Relaxed point defects in Ti2Ge3Si (C2221)

Each is one defect in a periodic cell, named by the atoms that it adds and removes. Nearby atoms may have rearranged, and its site needn't be the most stable one. Unless it was free, the lattice is the bulk crystal's, which may come from another functional.

One interstitial N atom (Ge24NSi8Ti16), relaxed in r2SCAN with the lattice free:
49
Lattice="-5.0069 -8.5612 -0.0101 -4.9543 8.5303 0.0005 4.9721 0.0101 -8.7704" pbc="T T T"
Ge 1.27 -5.675 -8.733
Ge 3.786 -1.427 -8.669
Ti -3.735 -0.056 -8.71
Ti 1.228 0.006 -8.742
Ge 3.751 1.417 -8.681
Si 0.015 -0.773 -6.661
Si -2.516 -5.003 -6.602
Ge -0.019 -3.597 -6.586
Ti -2.508 -2.164 -6.623
Si -4.985 -0.735 -6.551
Ge -2.508 0.723 -6.642
Ti -4.956 2.102 -6.562
Ti 0.008 2.088 -6.609
Si -2.474 3.537 -6.582
Ge 0.023 4.944 -6.594
Ti -2.486 6.36 -6.579
Ge 2.488 0.668 -6.546
Ti -1.25 -0.043 -4.567
Ge -1.296 -5.716 -4.433
Ti -3.727 -4.282 -4.402
Ge -1.284 -2.889 -4.391
Ge -3.761 -1.444 -4.43
Ge 1.207 -1.421 -4.446
Ti -6.206 -0.036 -4.369
Ge -3.755 1.377 -4.369
Ge 1.238 1.421 -4.382
Ge -1.268 2.858 -4.448
Ti -3.707 4.248 -4.396
Ge -1.263 5.672 -4.373
N -1.119 0.104 -2.669
Ti -2.511 -6.425 -2.227
Ge -5.002 -5.026 -2.235
Si -2.489 -3.579 -2.225
Ti -5.009 -2.177 -2.23
Ti -0.064 -2.042 -2.215
Ge -7.503 -0.736 -2.209
Si -4.965 0.676 -2.208
Ti -2.411 2.011 -2.204
Ge -4.975 3.552 -2.218
Si -2.472 4.951 -2.213
Ge -2.608 -0.929 -2.04
Si 0.185 0.954 -1.932
Ge -6.181 1.386 -0.06
Ge -3.69 5.655 -0.061
Ti -6.245 -4.295 -0.014
Ge -3.723 -2.903 -0.031
Ge -6.201 -1.455 -0.012
Ge -3.687 2.83 -0.003
Ti -6.222 4.23 -0.01

One Ti vacancy (Ge24Si8Ti15), relaxed in r2SCAN:
47
Lattice="4.9675 8.5258 0 4.9675 -8.5258 0 -4.9675 0 -8.7008" pbc="T T T"
Ge -1.205 -1.41 -8.661
Ge 3.742 -1.405 -8.678
Ti 1.251 0.018 -8.682
Ge 3.842 1.454 -8.654
Ge 1.277 2.829 -8.683
Ti -1.279 4.243 -8.69
Ge 1.188 -5.729 -8.572
Si 2.524 -4.95 -6.503
Ge 0 -3.608 -6.526
Ti 2.484 -2.14 -6.534
Si 4.967 -0.772 -6.526
Si 0 -0.716 -6.526
Ge -2.496 0.705 -6.544
Ge 2.496 0.705 -6.507
Ti 0 2.12 -6.526
Si 2.443 3.575 -6.548
Ge 0 4.981 -6.526
Ti 2.483 6.385 -6.518
Ge 3.78 2.797 -4.479
Ge 3.691 -5.697 -4.368
Ge 1.205 -1.41 -4.39
Ge 6.193 -1.405 -4.373
Ti -1.251 0.018 -4.369
Ge 6.093 1.454 -4.397
Ti 1.279 4.243 -4.361
Ti 1.264 -4.229 -4.324
Ge 3.697 -2.852 -4.326
Ti 3.738 -0.037 -4.325
Ge 1.218 1.428 -4.317
Ge 3.696 5.67 -4.326
Ti 2.484 -6.377 -2.175
Ge 4.996 -4.987 -2.167
Si 2.484 -3.568 -2.175
Ti -0.002 -2.119 -2.176
Ti 4.969 -2.119 -2.175
Ge 2.484 -0.687 -2.175
Ge 7.451 -0.667 -2.175
Si -0.024 0.739 -2.176
Si 4.992 0.739 -2.174
Ti 2.484 2.141 -2.175
Ge 4.939 3.539 -2.183
Si 2.484 4.95 -2.175
Ti 3.703 -4.229 -0.027
Ge 6.239 -2.856 -0.025
Ti 1.23 -0.037 -0.026
Ge 3.749 1.428 -0.034
Ge 6.238 5.674 -0.024

One Ge vacancy (Ge23Si8Ti16), relaxed in r2SCAN:
47
Lattice="4.9675 8.5258 0 4.9675 -8.5258 0 -4.9675 0 -8.7008" pbc="T T T"
Ge 1.268 -5.679 -8.669
Ti -1.243 -4.246 -8.683
Ge 1.212 -2.804 -8.657
Ge 3.761 -1.409 -8.671
Ti -3.739 0.031 -8.694
Ge 3.715 1.424 -8.691
Ge 1.286 2.883 -8.667
Ti -1.258 4.282 -8.696
Ge -1.156 -1.372 -8.603
Ti -0.001 -6.388 -6.526
Si 2.452 -4.943 -6.537
Si -0.001 -3.523 -6.526
Ti 2.519 -2.164 -6.518
Si 4.967 -0.669 -6.526
Ge -2.338 0.604 -6.548
Ge 2.336 0.604 -6.504
Ti -0.001 2.205 -6.526
Si 2.514 3.583 -6.515
Ge -0.001 5.004 -6.526
Ti 2.447 6.362 -6.534
Ge 3.68 -5.643 -4.385
Ti 1.241 -4.246 -4.369
Ge 1.154 -1.372 -4.449
Ge 6.172 -1.409 -4.381
Ti 3.738 0.031 -4.358
Ge 6.219 1.424 -4.361
Ge 3.698 2.847 -4.383
Ti 1.257 4.282 -4.356
Ge 3.754 5.722 -4.395
Ge 3.678 -2.804 -4.311
Ti -1.227 0.02 -4.3
Ge 1.18 1.402 -4.333
Ti 2.483 -6.376 -2.176
Ge 4.97 -4.95 -2.168
Si 2.483 -3.528 -2.176
Ti -0.007 -2.113 -2.178
Ti 4.973 -2.113 -2.173
Ge 2.483 -0.737 -2.176
Ge 7.451 -0.71 -2.176
Si 4.973 0.736 -2.207
Ti 2.483 2.145 -2.176
Ge 4.964 3.575 -2.183
Si 2.483 5.009 -2.176
Si -0.007 0.736 -2.144
Ti 6.193 0.02 -0.051
Ge 3.786 1.402 -0.018
Ge 6.256 5.722 -0.041

One Si vacancy (Ge24Si7Ti16), relaxed in r2SCAN:
47
Lattice="4.9675 8.5258 0 4.9675 -8.5258 0 -4.9675 0 -8.7008" pbc="T T T"
Ge 1.269 -5.689 -8.664
Ti -1.251 -4.265 -8.695
Ge 1.248 -2.807 -8.694
Ge 3.769 -1.418 -8.674
Ti -3.737 0.018 -8.691
Ge 3.716 1.409 -8.693
Ge 1.278 2.866 -8.673
Ti -1.256 4.268 -8.696
Ge -1.16 -1.385 -8.608
Si 2.477 -4.978 -6.529
Ge 0 -3.505 -6.526
Ti 2.532 -2.174 -6.523
Si 4.967 -0.687 -6.526
Ge -2.334 0.59 -6.545
Ge 2.334 0.59 -6.506
Ti 4.967 2.106 -6.526
Ti 0 2.189 -6.526
Si 2.49 3.547 -6.522
Ge 0 4.991 -6.526
Ti 2.436 6.352 -6.528
Ge 3.69 -5.659 -4.378
Ti 1.251 -4.265 -4.356
Ge 1.16 -1.385 -4.444
Ge 6.166 -1.418 -4.377
Ti 3.737 0.018 -4.36
Ge 6.219 1.409 -4.359
Ge 3.699 2.837 -4.387
Ti 1.256 4.268 -4.355
Ge 3.719 5.719 -4.357
Ge 3.675 -2.82 -4.311
Ti -1.225 0.008 -4.296
Ge 1.182 1.387 -4.332
Ti 2.484 -6.388 -2.175
Ge 4.974 -4.963 -2.166
Si 2.484 -3.545 -2.175
Ti -0.003 -2.126 -2.175
Ti 4.97 -2.126 -2.175
Ge 2.484 -0.746 -2.175
Ge 7.451 -0.716 -2.175
Si 4.968 0.723 -2.207
Ti 2.484 2.134 -2.175
Ge 4.961 3.563 -2.185
Si 2.484 4.986 -2.175
Si 0 0.723 -2.144
Ti 6.193 0.008 -0.054
Ge 3.785 1.387 -0.018
Ge 6.26 5.706 -0.039
